Relaxed structures from a DFT study of La in place of Hf paired with a vacancy of O at the 180° domain wall on (010) in polar orthorhombic (Pca21) Hf0.5Zr0.5O2

They can include metastable forms and reference structures, such as a clean host or a free molecule. Learned potentials proposed many of the starting structures, and made any amorphous part.

The defect with the wall at one place (Hf35LaO143Zr36, charge +1), relaxed in r2SCAN+rVV10:
215
Lattice="5.0629 5.2509 0 -5.0629 5.2509 0 -0.0001 0.0004 45.5355" pbc="T T T"
O 1.263 3.777 -0.004
O -1.247 4.097 0.025
O 3.816 4.097 0.025
O -3.805 6.323 0.027
O 1.258 6.323 0.027
O 1.263 9.028 -0.004
Hf 0.051 2.558 1.209
Zr -2.439 5.346 1.233
Zr 2.624 5.346 1.233
Hf 0.05 7.809 1.209
O 1.778 1.958 2.241
O 1.778 7.209 2.241
O -0.75 0.813 2.281
O -0.749 6.064 2.281
O -0.819 3.468 2.803
O -0.819 8.719 2.803
O -3.352 4.551 2.853
O 1.711 4.551 2.853
Zr -2.54 2.801 3.878
Zr 2.523 2.801 3.878
Hf -0.011 5.136 3.897
Hf -0.011 10.387 3.897
O -1.256 1.459 4.9
O -3.803 6.484 4.898
O 1.26 6.484 4.898
O -1.256 6.71 4.9
O 1.27 3.864 5.258
O -1.244 4.077 5.256
O 3.818 4.077 5.256
O 1.27 9.115 5.258
Hf 0.002 2.5 6.237
Zr -2.528 5.439 6.243
Zr 2.535 5.439 6.243
Hf 0.002 7.751 6.237
O 1.807 1.973 7.243
O 1.807 7.224 7.243
O -0.715 0.766 7.27
O -0.715 6.018 7.27
O -0.7 3.384 7.93
O -0.7 8.635 7.931
O -3.242 4.605 7.957
O 1.821 4.605 7.957
Zr -2.519 2.816 8.915
Zr 2.544 2.815 8.915
Hf 0.011 5.126 8.923
Hf 0.011 10.377 8.923
O -1.253 1.454 9.95
O -3.801 6.49 9.947
O 1.262 6.49 9.947
O -1.253 6.705 9.95
O 1.281 3.85 10.299
O -1.237 4.098 10.294
O 3.826 4.098 10.295
O 1.281 9.101 10.3
Hf -0.009 2.516 11.266
Zr -2.539 5.427 11.287
Zr 2.525 5.427 11.286
Hf -0.009 7.767 11.267
O 1.66 1.893 12.375
O -0.873 6.14 12.433
O 4.191 6.139 12.432
O 1.661 7.144 12.375
O -0.742 3.464 12.895
O -3.275 4.569 12.944
O 1.788 4.569 12.942
O -0.741 8.715 12.897
Zr -2.404 2.717 13.914
Hf -4.984 5.192 13.948
Hf 0.08 5.19 13.946
Zr -2.403 7.968 13.913
O -1.276 1.478 15.199
O 1.313 3.687 15.164
O -1.203 4.178 15.199
O 3.86 4.179 15.203
O -3.83 6.39 15.231
O 1.234 6.392 15.228
O -1.276 6.729 15.201
O 1.311 8.939 15.167
Hf -0.023 2.696 16.361
Zr -2.589 5.149 16.377
Zr 2.47 5.15 16.379
Hf -0.025 7.946 16.361
O -1.754 3.294 17.422
O -1.752 8.549 17.427
O 0.768 4.447 17.453
O 0.781 9.687 17.468
O 0.796 1.802 18.003
O -1.735 5.939 18.044
O 3.328 5.945 18.044
O 0.793 7.053 18.004
Hf 0.004 0.117 19.045
Zr -2.528 7.703 19.032
Zr 2.523 7.71 19.028
Hf 0.002 5.364 19.05
O 1.259 3.796 20.075
O -1.263 4.018 20.082
O 3.809 4.027 20.083
O 1.248 9.047 20.111
O -1.298 1.393 20.436
O 1.217 6.425 20.447
O -1.291 6.646 20.437
O -3.848 6.414 20.453
Hf -0.022 2.743 21.385
Zr -2.549 5.056 21.411
Zr 2.523 5.077 21.389
Hf -0.023 8.003 21.401
O -1.816 3.273 22.43
O 0.724 4.471 22.43
O -1.828 8.548 22.408
O 0.75 9.695 22.567
O 0.654 1.861 23.111
O -1.825 5.918 23.105
O 0.668 7.136 23.122
O 3.196 5.924 23.159
Hf -0.014 5.361 24.031
Zr -2.611 7.698 24.037
Hf -0.071 0.141 24.142
Zr 2.467 7.699 24.1
O -1.312 4.017 25.031
O 1.2 3.782 25.11
O 3.752 3.964 25.085
O 1.183 6.417 25.436
O -1.324 6.609 25.419
O -1.326 1.405 25.504
O -3.856 6.386 25.507
O 1.188 9.089 25.481
Zr -2.404 5.116 26.395
Hf -0.129 7.854 26.432
Hf -0.066 2.802 26.485
Zr 2.447 5.071 26.45
O 0.591 4.627 27.416
O -1.868 3.398 27.487
O -1.635 8.746 27.565
O 0.818 1.975 28.041
O -1.823 6 28.127
O 3.003 6.029 28.106
O 0.639 7.409 28.205
La 5.042 5.244 29.043
Hf -0.001 5.407 29.232
Zr -2.523 7.705 29.269
Zr 2.55 7.705 29.256
O 1.212 3.849 30.119
O -1.261 4.036 30.158
O 3.713 3.913 30.303
O 1.313 8.987 30.315
O 1.264 6.426 30.534
O -1.27 1.381 30.576
O -3.73 6.538 30.614
O -1.226 6.597 30.555
Hf 0.014 2.751 31.568
Zr -2.533 5.064 31.604
Zr 2.515 5.062 31.614
Hf -0.007 7.99 31.623
O -1.801 3.27 32.546
O 0.698 4.501 32.551
O -1.819 8.516 32.602
O 0.692 9.76 32.58
O 0.699 1.877 33.264
O -1.794 5.899 33.282
O 3.255 5.896 33.285
O 0.739 7.099 33.252
Hf 0.012 0.134 34.288
Hf 0.018 5.376 34.288
Zr -2.524 7.677 34.296
Zr 2.56 7.687 34.275
O 1.259 3.817 35.238
O -1.252 3.996 35.24
O 1.264 9.061 35.235
O 3.81 3.999 35.251
O -1.244 1.371 35.634
O -3.793 6.437 35.639
O 1.275 6.441 35.628
O -1.238 6.612 35.633
Hf 0.013 2.757 36.622
Zr -2.519 5.05 36.629
Zr 2.544 5.057 36.629
Hf 0.016 8.008 36.617
O -1.812 3.261 37.587
O 0.709 4.496 37.614
O -1.814 8.511 37.587
O 0.712 9.745 37.615
O 0.708 1.869 38.296
O -1.812 5.889 38.321
O 3.253 5.891 38.321
O 0.71 7.118 38.293
Hf 0.009 0.124 39.31
Hf 0.008 5.377 39.309
Zr -2.524 7.684 39.303
Zr 2.538 7.683 39.305
O 1.26 3.8 40.294
O -1.255 4.005 40.293
O 3.808 4.005 40.293
O 1.26 9.051 40.295
O -1.251 1.387 40.658
O -3.797 6.415 40.655
O 1.266 6.416 40.654
O -1.25 6.638 40.657
Hf 0.023 2.738 41.648
Hf 0.023 7.989 41.648
Zr -2.51 5.07 41.667
Zr 2.553 5.07 41.667
O -1.696 3.324 42.7
O -1.696 8.575 42.7
O -4.229 4.402 42.751
O 0.834 4.402 42.751
O 0.754 1.81 43.271
O -1.774 5.914 43.311
O 3.289 5.914 43.312
O 0.754 7.061 43.271
Hf -0.045 0.065 44.336
Hf -0.045 5.316 44.336
Zr -2.619 7.778 44.311
Zr 2.444 7.778 44.311
O -1.257 1.552 45.525
O -1.257 6.803 45.525

The defect with the wall at one place (Hf35LaO143Zr36, charge +1), relaxed in r2SCAN+rVV10:
215
Lattice="5.0629 5.2509 0 -5.0629 5.2509 0 -0.0001 0.0004 45.5355" pbc="T T T"
O -1.293 4.056 0.001
Hf -0.026 7.75 1.149
Hf -0.025 2.5 1.152
Zr -2.528 5.293 1.168
Zr 2.537 5.289 1.166
O 1.698 1.89 2.207
O -0.83 5.998 2.247
O 4.232 6.001 2.244
O 1.687 7.131 2.216
O -0.86 3.391 2.782
O -3.395 4.491 2.823
O 1.668 4.491 2.827
O -0.867 8.645 2.768
Zr -2.594 2.727 3.815
Zr 2.471 2.734 3.818
Hf -0.058 5.075 3.832
Hf -0.067 10.323 3.831
O -1.329 1.391 4.868
O -3.87 6.419 4.86
O 1.207 6.402 4.888
O -1.313 6.646 4.871
O 1.235 3.785 5.239
O -1.28 4.013 5.219
O 3.774 4.02 5.201
O 1.23 9.026 5.218
Hf -0.065 2.437 6.172
Zr 2.485 5.348 6.198
Zr -2.573 5.359 6.169
Hf -0.052 7.677 6.187
O 1.693 1.866 7.222
O 4.261 5.98 7.226
O -0.79 5.954 7.27
O 1.689 7.101 7.292
O -0.805 8.593 7.824
O -0.726 3.337 7.91
O -3.263 4.508 7.861
O 1.77 4.55 7.968
Zr 2.48 2.705 8.83
Hf 0.023 10.311 8.812
Zr -2.504 2.702 8.867
Hf -0.009 5.072 8.907
O -1.236 1.331 9.906
O -1.289 6.653 9.893
O -3.802 6.34 9.975
O 3.811 4.014 10.143
O 1.218 8.952 10.104
O 1.226 6.365 10.227
O 1.233 3.667 10.277
O -1.276 4.024 10.284
Hf -0.132 7.8 11.182
Hf -0.125 2.455 11.299
Zr 2.539 5.15 11.277
Zr -2.539 5.335 11.292
O -0.832 6.134 12.334
O 1.423 1.606 12.476
O 3.458 6.543 12.456
O -3.469 3.878 12.567
O -1.216 8.769 12.603
O -0.758 3.547 12.942
O 1.597 4.562 12.943
La -0.013 10.48 13.867
Hf -0.048 5.203 14.037
Zr -2.398 2.83 14.081
Zr 2.425 2.857 14.07
O 1.324 6.556 14.863
O -1.219 6.769 14.95
O -3.711 6.62 15.138
O -1.245 1.573 15.198
O -1.288 4.139 15.336
O -3.746 3.896 15.38
O 1.19 3.969 15.389
O 3.694 4.001 15.401
Zr -2.519 5.486 16.445
Zr 2.529 5.494 16.415
Hf -0.003 7.817 16.368
Hf 0.045 2.546 16.483
O -0.675 6.034 17.342
O -0.704 0.769 17.426
O 1.819 2.007 17.447
O 1.795 7.257 17.351
O -0.758 3.446 18.069
O -3.264 4.632 18.101
O 1.791 4.628 18.085
O -0.705 8.659 18.068
Zr -2.565 2.845 19.092
Zr 2.528 2.866 19.127
Hf -0.02 5.164 19.096
Hf -0.014 10.399 19.115
O -1.258 6.716 20.046
O -1.268 1.475 20.056
O -3.811 6.532 20.07
O 1.253 6.536 20.05
O 1.232 3.926 20.445
O -1.28 4.093 20.439
O 3.79 4.095 20.456
O 1.242 9.155 20.451
Hf -0.02 2.525 21.433
Zr -2.547 5.47 21.447
Hf -0.016 7.77 21.441
Zr 2.513 5.483 21.45
O -0.716 0.784 22.427
O 1.812 2.02 22.397
O -0.711 6.029 22.423
O 1.805 7.266 22.401
O -0.723 3.409 23.104
O -3.264 4.636 23.133
O 1.802 4.637 23.134
O -0.718 8.657 23.108
Zr -2.551 2.843 24.123
Zr 2.511 2.841 24.12
Hf -0.022 5.147 24.125
Hf -0.023 10.4 24.125
O -1.274 1.471 25.102
O -3.821 6.518 25.1
O 1.242 6.519 25.1
O -1.274 6.72 25.1
O 1.232 3.885 25.467
O -1.283 4.105 25.464
O 3.78 4.105 25.464
O 1.233 9.136 25.468
Hf -0.04 2.53 26.459
Zr -2.571 5.449 26.481
Zr 2.492 5.448 26.481
Hf -0.04 7.781 26.457
O 1.683 1.947 27.502
O 1.682 7.198 27.502
O -0.845 6.112 27.551
O 4.218 6.112 27.552
O -0.779 3.454 28.078
O -3.31 4.607 28.121
O 1.752 4.607 28.121
O -0.778 8.705 28.078
Zr -2.468 2.733 29.121
Zr 2.595 2.734 29.121
Hf 0.014 5.193 29.147
Hf 0.014 10.444 29.147
O -1.284 1.475 30.323
O 1.222 3.701 30.324
O -1.284 6.726 30.323
O 1.222 8.951 30.325
O -1.29 4.182 30.371
O 3.773 4.181 30.371
O -3.839 6.408 30.367
O 1.224 6.407 30.367
Hf -0.079 2.687 31.551
Zr -2.661 5.149 31.577
Zr 2.402 5.149 31.577
Hf -0.079 7.938 31.551
O -1.813 3.277 32.575
O 0.718 4.424 32.62
O -1.813 8.528 32.575
O 0.717 9.675 32.62
O 0.789 1.764 33.137
O 0.789 7.015 33.137
O -1.739 5.938 33.188
O 3.324 5.938 33.188
Hf -0.023 0.099 34.239
Hf -0.023 5.349 34.239
Zr -2.555 7.684 34.216
Zr 2.507 7.684 34.216
O 1.219 3.773 35.233
O -1.296 3.999 35.23
O 3.766 3.999 35.23
O 1.219 9.024 35.233
O -1.304 1.366 35.591
O -3.851 6.408 35.591
O 1.212 6.408 35.591
O -1.304 6.617 35.591
Hf -0.039 2.73 36.574
Zr -2.573 5.041 36.578
Zr 2.49 5.041 36.578
Hf -0.039 7.981 36.574
O -1.85 3.252 37.572
O 0.673 4.464 37.599
O -1.85 8.503 37.572
O 0.673 9.715 37.599
O 0.659 1.842 38.262
O -1.861 5.871 38.288
O 3.202 5.872 38.288
O 0.659 7.093 38.262
Zr -2.584 7.66 39.249
Zr 2.479 7.66 39.249
Hf -0.052 0.099 39.258
Hf -0.052 5.35 39.258
O 1.208 3.77 40.274
O -1.306 3.982 40.272
O 3.757 3.982 40.271
O 1.208 9.021 40.275
O -3.867 6.38 40.624
O 1.196 6.379 40.624
O -1.322 6.62 40.628
O 3.741 6.62 40.628
Hf -0.036 2.706 41.598
Zr -2.57 5.042 41.613
Zr 2.493 5.042 41.612
Hf -0.036 7.956 41.598
O -1.719 3.32 42.695
O 0.814 4.34 42.747
O -1.72 8.571 42.693
O 0.814 9.591 42.747
O 0.687 1.762 43.228
O 0.686 7.013 43.23
O -1.839 5.899 43.268
O 3.224 5.9 43.267
Zr 2.364 2.492 44.247
Zr 2.363 7.742 44.247
Hf -0.131 5.27 44.274
Hf 4.932 5.272 44.272
O -1.361 1.509 45.494
O 1.219 3.725 45.526
O 3.768 4.056 45.53
O -3.905 6.273 45.519
O 1.161 6.271 45.52
O -1.359 6.759 45.493
O 1.219 8.975 45.527

The defect with the wall at one place (Hf35LaO143Zr36, charge +1), relaxed in r2SCAN+rVV10:
215
Lattice="5.0629 5.2509 0 -5.0629 5.2509 0 -0.0001 0.0004 45.5355" pbc="T T T"
O -1.278 4.087 0.017
O 3.785 4.087 0.017
O -3.834 6.312 0.019
O 1.229 6.312 0.019
Hf 0.017 2.546 1.205
Zr -2.475 5.332 1.229
Zr 2.588 5.332 1.229
Hf 0.017 7.796 1.205
O 1.741 1.941 2.238
O 1.741 7.192 2.238
O -0.785 6.048 2.276
O 4.277 6.048 2.276
O -0.864 3.451 2.799
O -3.396 4.535 2.849
O 1.667 4.535 2.849
O -0.864 8.702 2.8
Zr -2.587 2.785 3.877
Zr 2.475 2.786 3.877
Hf -0.058 5.117 3.895
Hf -0.058 10.368 3.894
O -1.307 1.438 4.897
O -3.853 6.468 4.894
O 1.21 6.468 4.894
O -1.307 6.689 4.897
O 1.219 3.848 5.258
O -1.295 4.056 5.256
O 3.767 4.056 5.257
O 1.219 9.099 5.258
Hf -0.05 2.478 6.237
Zr -2.58 5.42 6.243
Zr 2.483 5.42 6.243
Hf -0.05 7.729 6.237
O 1.766 1.96 7.233
O 1.766 7.211 7.233
O -0.755 5.986 7.259
O 4.308 5.986 7.259
O -0.756 3.354 7.939
O -0.756 8.605 7.94
O -3.297 4.591 7.967
O 1.766 4.591 7.967
Zr -2.594 2.8 8.922
Zr 2.468 2.801 8.921
Hf -0.064 5.094 8.929
Hf -0.064 10.345 8.929
O 1.188 1.236 9.92
O -1.329 1.41 9.924
O 1.187 6.486 9.922
O -1.33 6.66 9.922
O 1.202 3.857 10.317
O -1.313 4.039 10.314
O 3.75 4.038 10.317
O 1.203 9.108 10.318
Hf -0.071 2.47 11.262
Zr -2.602 5.423 11.266
Zr 2.461 5.42 11.27
Hf -0.071 7.719 11.261
O 1.752 1.957 12.267
O -0.774 5.985 12.296
O 4.295 5.983 12.295
O 1.749 7.205 12.27
O -0.756 3.349 12.979
O -3.301 4.589 13.007
O 1.772 4.594 13.011
O -0.751 8.59 12.986
Zr -2.599 2.805 13.944
Zr 2.469 2.787 13.951
Hf -0.065 5.096 13.957
Hf -0.065 10.34 13.952
O -1.338 1.417 14.962
O -3.883 6.467 14.957
O 1.181 6.487 14.979
O -1.339 6.66 14.985
O 1.203 3.845 15.341
O -1.315 4.056 15.337
O 3.754 4.046 15.352
O 1.209 9.091 15.37
Hf -0.086 2.483 16.284
Zr -2.62 5.401 16.318
Zr 2.465 5.422 16.279
Hf -0.08 7.731 16.317
O 1.686 1.915 17.303
O -0.862 6.028 17.392
O 4.235 6.021 17.366
O 1.679 7.142 17.407
O -0.807 3.375 17.964
O 1.759 4.545 17.98
O -0.74 8.611 18.015
O -3.334 4.545 18.078
Zr 2.476 2.748 18.944
Hf 0.035 5.12 18.932
Zr -2.579 2.794 19.025
Hf -0.048 10.433 18.994
O -3.793 6.432 19.999
O -1.276 1.537 20.134
O -1.314 6.722 20.14
O 1.172 3.713 20.246
O -1.297 4.208 20.228
O 3.703 4.167 20.239
O 1.195 6.472 20.179
O 1.189 9.115 20.632
Zr -2.52 5.452 21.312
Zr 2.439 5.27 21.399
Hf -0.187 7.815 21.441
Hf -0.234 2.779 21.522
O 0.89 4.498 22.543
O 1.213 1.698 22.63
O -1.779 3.758 22.625
O 3.561 6.467 22.684
O -1.435 8.96 22.659
O -1.354 6.343 22.784
O 0.993 7.251 22.979
La -5.023 5.266 23.979
Hf 0.043 5.41 24.146
Zr -2.451 7.79 24.142
Zr -2.437 2.527 24.172
O 1.228 3.792 25.075
O -1.228 4.118 25.174
O 1.334 8.965 25.241
O 3.735 3.981 25.279
O 1.321 6.393 25.423
O -1.183 6.682 25.388
O -1.224 1.426 25.454
O -3.666 6.54 25.487
Hf 0.05 2.751 26.519
Zr -2.522 5.095 26.558
Zr 2.535 5.078 26.575
Hf 0.014 7.996 26.564
O -1.753 3.283 27.504
O -4.318 4.502 27.523
O 0.759 4.483 27.515
O -1.757 8.529 27.565
O 0.783 1.849 28.177
O -1.709 5.93 28.186
O 3.333 5.92 28.204
O 0.812 7.079 28.157
Hf 0.049 0.133 29.239
Hf 0.057 5.379 29.237
Zr -2.487 7.687 29.247
Zr 2.596 7.697 29.217
O 1.285 3.812 30.185
O -1.226 4.011 30.185
O 3.836 4.012 30.201
O 1.288 9.058 30.176
O -1.209 1.377 30.569
O -3.759 6.437 30.578
O 1.308 6.444 30.566
O -1.205 6.617 30.569
Hf 0.036 2.761 31.578
Zr -2.494 5.051 31.585
Zr 2.567 5.059 31.585
Hf 0.04 8.013 31.572
O -1.798 3.256 32.528
O -1.799 8.507 32.529
O -4.335 4.503 32.556
O 0.724 4.506 32.556
O 0.731 1.869 33.246
O 0.734 7.119 33.242
O -1.788 5.892 33.271
O 3.278 5.893 33.271
Hf 0.036 0.13 34.27
Hf 0.035 5.382 34.27
Zr -2.497 7.68 34.263
Zr 2.565 7.679 34.265
O 1.278 3.813 35.223
O -1.238 3.992 35.221
O 3.826 3.993 35.221
O 1.278 9.063 35.223
O -1.227 1.363 35.618
O -3.773 6.441 35.616
O 1.29 6.441 35.616
O -1.226 6.615 35.617
Hf 0.026 2.757 36.602
Zr -2.506 5.05 36.611
Zr 2.557 5.05 36.61
Hf 0.025 8.008 36.603
O -1.804 3.26 37.572
O 0.717 4.496 37.599
O -1.805 8.511 37.572
O 0.717 9.747 37.599
O 0.71 1.865 38.28
O -1.811 5.889 38.306
O 3.252 5.889 38.306
O 0.71 7.116 38.28
Hf 0.005 0.121 39.295
Hf 0.005 5.372 39.295
Zr -2.528 7.681 39.289
Zr 2.535 7.681 39.289
O 1.252 3.795 40.283
O -1.263 4.003 40.282
O 3.8 4.003 40.282
O 1.252 9.046 40.283
O -1.259 1.384 40.645
O -3.805 6.412 40.642
O 1.258 6.412 40.642
O -1.259 6.634 40.645
Hf 0.01 2.734 41.638
Hf 0.01 7.985 41.638
Zr -2.523 5.065 41.655
Zr 2.54 5.065 41.655
O -1.713 3.318 42.691
O 0.818 4.397 42.742
O -1.713 8.569 42.691
O 0.818 9.648 42.742
O 0.731 1.803 43.263
O -1.795 5.91 43.302
O 3.267 5.91 43.302
O 0.731 7.054 43.263
Zr 2.419 2.519 44.302
Hf -0.072 5.305 44.328
Hf 4.991 5.305 44.328
Zr 2.419 7.77 44.302
O -1.288 1.54 45.52
O 1.232 3.764 45.526
O -1.288 6.791 45.52
O 1.232 9.015 45.526

The defect with the wall at one place (Hf35LaO143Zr36, charge +1), relaxed in r2SCAN+rVV10:
215
Lattice="5.0629 5.2509 0 -5.0629 5.2509 0 -0.0001 0.0004 45.5355" pbc="T T T"
O -1.236 4.093 0.016
O 3.827 4.093 0.016
O -3.793 6.318 0.015
O 1.27 6.318 0.015
Hf 0.061 2.558 1.195
Zr -2.423 5.348 1.221
Zr 2.64 5.348 1.221
Hf 0.061 7.809 1.195
O 1.795 1.968 2.224
O 1.795 7.219 2.224
O -0.735 0.817 2.266
O -0.735 6.068 2.266
O -0.804 3.474 2.791
O -3.339 4.56 2.841
O 1.724 4.561 2.841
O -0.804 8.725 2.791
Zr -2.529 2.811 3.864
Zr 2.534 2.811 3.864
Hf 0.001 5.143 3.886
Hf 0.001 10.394 3.886
O -1.244 1.466 4.883
O -3.791 6.497 4.88
O 1.272 6.497 4.88
O -1.244 6.718 4.883
O 1.281 3.879 5.246
O -1.234 4.083 5.245
O 3.829 4.083 5.245
O 1.281 9.13 5.246
Hf 0.015 2.509 6.223
Zr -2.514 5.453 6.227
Zr 2.549 5.454 6.227
Hf 0.016 7.76 6.223
O -0.684 0.768 7.243
O 1.838 1.996 7.216
O -0.684 6.019 7.242
O 1.838 7.247 7.216
O -0.679 3.39 7.925
O -0.68 8.641 7.925
O -3.222 4.628 7.952
O 1.841 4.628 7.952
Zr -2.518 2.838 8.904
Zr 2.545 2.839 8.903
Hf 0.013 5.133 8.914
Hf 0.013 10.384 8.914
O -1.248 1.45 9.904
O -3.796 6.528 9.9
O 1.267 6.528 9.902
O -1.249 6.701 9.902
O 1.283 3.901 10.3
O -1.234 4.079 10.298
O 3.829 4.078 10.298
O 1.283 9.151 10.3
Hf 0.014 2.513 11.243
Zr -2.518 5.468 11.246
Zr 2.545 5.465 11.247
Hf 0.011 7.763 11.242
O 1.843 2.006 12.244
O 1.836 7.251 12.248
O -0.682 0.778 12.275
O -0.683 6.027 12.273
O -0.66 3.396 12.96
O -3.207 4.638 12.985
O 1.863 4.642 12.991
O -0.66 8.64 12.962
Zr 2.561 2.841 13.93
Zr -2.503 2.85 13.918
Hf 0.034 5.147 13.935
Hf 0.028 10.39 13.932
O -1.242 1.469 14.941
O -3.789 6.526 14.928
O 1.283 6.535 14.957
O -1.236 6.714 14.952
O 1.301 3.902 15.329
O -1.215 4.104 15.315
O 3.849 4.1 15.326
O 1.307 9.142 15.336
Hf 0.006 2.54 16.264
Zr -2.512 5.457 16.274
Zr 2.564 5.475 16.265
Hf 0.026 7.78 16.288
O -0.724 0.832 17.338
O 1.788 1.975 17.27
O -0.743 6.075 17.359
O 1.782 7.204 17.39
O -0.682 3.434 17.963
O -3.205 4.608 18.011
O 1.872 4.627 17.989
O -0.644 8.674 17.968
Zr 2.583 2.802 18.894
Hf -4.966 5.228 18.946
Hf 0.124 5.185 18.936
Zr -2.462 2.84 19.01
O -3.685 6.5 19.973
O -1.161 1.572 20.131
O -1.23 6.742 20.064
O 1.297 3.754 20.23
O 3.871 4.194 20.213
O 1.275 6.546 20.215
O -1.176 4.231 20.261
O -3.732 3.933 20.444
Zr -2.421 5.52 21.265
Zr 2.554 5.279 21.366
Hf -0.114 7.959 21.366
Hf -0.092 2.806 21.501
O 1.015 4.622 22.509
O 1.294 1.603 22.6
O 3.535 3.719 22.593
O -1.138 6.434 22.694
O 3.521 6.505 22.705
O -1.407 3.82 22.772
O 1.061 8.207 22.924
La 0.03 10.404 23.963
Hf -0.105 5.171 24.097
Zr -2.432 7.736 24.121
Zr -2.452 2.544 24.188
O 1.123 3.62 25.007
O 1.362 6.233 25.087
O 3.662 3.937 25.263
O -1.325 4.032 25.278
O -1.163 6.61 25.345
O 1.29 8.863 25.407
O -1.249 1.373 25.517
O -3.661 6.428 25.464
Hf 0.022 2.662 26.532
Zr 2.474 5.099 26.535
Zr -2.614 5.03 26.628
Hf -0.103 7.946 26.603
O 0.731 4.446 27.469
O -1.722 3.266 27.593
O -1.819 8.532 27.568
O 0.701 9.678 27.613
O 0.857 6.983 28.068
O 0.804 1.772 28.17
O -1.688 5.943 28.169
O 3.317 5.885 28.196
Hf 0.031 5.32 29.214
Zr 2.566 7.653 29.225
Hf 0.003 0.097 29.272
Zr -2.515 7.65 29.258
O 1.248 3.768 30.179
O -1.255 3.988 30.208
O 3.797 3.977 30.216
O 1.255 9.007 30.199
O 1.265 6.39 30.544
O -1.245 1.349 30.584
O -3.787 6.405 30.593
O -1.231 6.584 30.566
Hf 0.009 2.731 31.588
Zr -2.518 5.017 31.595
Zr 2.53 5.029 31.596
Hf 0.01 7.971 31.581
O -1.816 3.228 32.542
O -1.825 8.475 32.534
O 0.703 4.472 32.561
O 0.703 9.718 32.565
O 0.73 7.081 33.239
O 0.715 1.84 33.254
O -1.798 5.864 33.274
O 3.263 5.86 33.275
Hf 0.026 0.101 34.274
Hf 0.024 5.354 34.277
Zr 2.556 7.649 34.273
Zr -2.51 7.651 34.27
O 1.271 3.788 35.225
O -1.245 3.966 35.225
O 3.818 3.965 35.223
O 1.272 9.036 35.226
O -1.233 1.337 35.622
O -3.779 6.413 35.62
O 1.283 6.415 35.619
O -1.232 6.589 35.62
Hf 0.023 2.732 36.605
Zr -2.509 5.027 36.615
Zr 2.555 5.026 36.614
Hf 0.023 7.983 36.605
O -1.803 3.238 37.572
O 0.717 4.473 37.598
O -1.804 8.489 37.571
O 0.717 9.724 37.599
O 0.718 1.847 38.28
O -1.803 5.868 38.306
O 3.259 5.867 38.307
O 0.718 7.098 38.28
Hf 0.018 0.105 39.295
Hf 0.018 5.355 39.295
Zr -2.515 7.662 39.291
Zr 2.548 7.662 39.291
O 1.27 3.781 40.279
O -1.246 3.986 40.278
O 3.817 3.986 40.278
O 1.27 9.032 40.279
O -1.24 1.369 40.643
O -3.787 6.397 40.64
O 1.276 6.397 40.64
O -1.24 6.619 40.642
Hf 0.033 2.721 41.633
Hf 0.033 7.972 41.633
Zr -2.5 5.054 41.654
Zr 2.563 5.054 41.654
O -1.686 3.307 42.684
O -4.221 4.387 42.735
O 0.842 4.387 42.735
O -1.686 8.558 42.684
O 0.766 1.795 43.256
O -1.764 5.897 43.298
O 3.299 5.897 43.299
O 0.766 7.046 43.256
Hf -0.031 0.055 44.323
Hf -0.031 5.306 44.323
Zr -2.611 7.768 44.296
Zr 2.452 7.768 44.297
O -1.243 1.548 45.507
O 1.272 3.773 45.51
O -1.243 6.799 45.507
O 1.272 9.024 45.51
